Relaxed structures from a DFT study of the gas-phase protolysis Ru(C2H5)Cp(CO)2 + HCOOH → Ru(HCOO)Cp(CO)2 + C2H6

They can include metastable forms and fragments. Learned potentials proposed many of the starting structures.

A free molecule (8 C, 6 H, 4 O and 1 Ru atoms, singlet), relaxed in ωB97X-D3(BJ):
19
pbc="F F F"
Ru 0.121 -0.045 -0.231
C -0.123 1.648 1.202
H -0.702 2.548 1.006
C -0.595 0.468 1.84
H -1.63 0.278 2.124
C 0.468 -0.471 1.932
H 0.415 -1.46 2.385
C 1.636 0.144 1.349
H 2.629 -0.3 1.282
C 1.273 1.443 0.901
H 1.941 2.166 0.434
C 0.894 -1.578 -1.039
O 1.441 -2.487 -1.453
C 0.207 0.879 -1.886
O 0.322 1.506 -2.83
O -1.309 -1.312 -2.74
C -2.069 -1.196 -1.79
H -3.132 -1.517 -1.863
O -1.787 -0.713 -0.622
